Relaxed surfaces of Se7Bi9La2O2Sn (Cm)

Miller indices refer to the conventional cell with roughly a = 21.6 Å, b = 4.1 Å, c = 14.4 Å, beta = 107.3°. A slab's termination, or an adsorbate's site, needn't be the most stable one. Unless it was free, the lattice is the bulk crystal's, which may come from another functional.

A (001) slab (18 Bi, 4 La, 4 O, 14 Se and 2 Sn atoms), relaxed in RPBE with the first 30 atoms held:
42
Lattice="8.2922 0 0 -2.0731 10.8151 0 0 0 27.3925" pbc="T T F"
Se 2.073 3.455 6.516
Se 6.219 3.455 6.516
Se 0 7.244 6.627
Se 4.146 7.244 6.627
Se 2.073 10.755 6.628
Se 6.219 10.755 6.628
Bi 0 4.731 8.071
Bi 4.146 4.731 8.071
Bi 2.073 1.149 8.215
Bi 6.219 1.149 8.215
Bi 2.073 8.4 8.247
Bi 6.219 8.4 8.247
Se 2.073 5.861 10.018
Se 6.219 5.861 10.018
Se 0 2.414 10.156
Se 4.146 2.414 10.156
Se 0 9.603 10.381
Se 4.146 9.603 10.381
Bi 0 6.975 12.03
Bi 4.146 6.975 12.03
La 2.073 3.677 12.333
La 6.219 3.677 12.333
La 0 0.247 12.388
La 4.146 0.247 12.388
O 0 4.712 12.712
O 4.146 4.712 12.712
O 2.073 1.325 12.769
O 6.219 1.325 12.769
Se 2.073 8.083 13.662
Se 6.219 8.083 13.662
Bi -0.474 5.358 18.08
Bi 3.71 5.354 18.118
Bi 1.622 8.952 18.235
Bi 5.765 8.968 18.216
Bi 1.626 1.703 18.486
Bi 5.745 1.687 18.49
Sn 1.584 6.502 20.106
Sn 5.771 6.541 20.112
Bi -0.468 3.178 20.178
Bi 3.683 3.171 20.212
Bi -0.463 9.966 20.203
Bi 3.693 9.956 20.212
